Relaxed structures: Fm-3m CaSe(100) on Fm-3m PbS(100)

1 cell of CaSe(100) on 1 of PbS(100), with [01-1] along [011]; the film is strained by +0.4% and +0.4% in the plane and +0.1% along its normal. The learned potential PET-MAD placed the film on the substrate, for up to three pairs of terminations. DFT then relaxed up to 6 Å on each side of the interface, with the rest of the substrate held and the rest of the film rigid, and the same atoms of each slab alone.

The interface (7 Ca, 8 Pb, 8 S and 7 Se atoms), relaxed in r2SCAN+rVV10:
30
Lattice="4.2033 0 0 0 4.2033 0 0 0 56" pbc="T T F"
Pb 2.106 2.104 7.239
S 0.006 0.008 7.285
S 2.107 2.099 10.016
Pb 0.003 4.201 10.06
S 0 0 13.169
Pb 2.102 2.102 13.169
Pb 0 0 16.141
S 2.102 2.102 16.141
S 0 0 19.113
Pb 2.102 2.102 19.113
Pb 0 0 22.085
S 2.102 2.102 22.085
Pb 2.1 2.1 25.045
S 0.002 4.202 25.025
Pb 0 4.201 28.005
S 2.101 2.099 28.103
Ca 2.101 2.096 30.952
Se 4.202 4.198 31.019
Se 2.101 2.096 33.944
Ca 4.203 4.198 33.959
Ca 2.101 2.096 36.899
Se 4.203 4.197 36.899
Se 2.101 2.096 39.862
Ca 4.203 4.197 39.862
Ca 2.101 2.096 42.824
Se 4.203 4.197 42.824
Se 2.099 2.095 45.758
Ca 0 4.197 45.8
Ca 2.102 2.095 48.649
Se 4.203 4.196 48.76

The strained slab of Fm-3m CaSe(100) alone (7 Ca and 7 Se atoms), relaxed in r2SCAN+rVV10:
14
Lattice="4.2033 0 0 0 4.2033 0 0 0 32" pbc="T T F"
Se 0 4.195 7.1
Ca 2.101 2.095 7.212
Se 2.101 2.094 10.103
Ca 0.001 4.195 10.063
Ca 2.103 2.095 13.038
Se 0.001 4.197 13.038
Se 2.103 2.095 16.001
Ca 0.001 4.197 16.001
Ca 2.103 2.095 18.964
Se 0.001 4.197 18.964
Se 2.101 2.094 21.898
Ca 0.002 4.196 21.939
Ca 2.103 2.094 24.788
Se 0.001 4.196 24.9
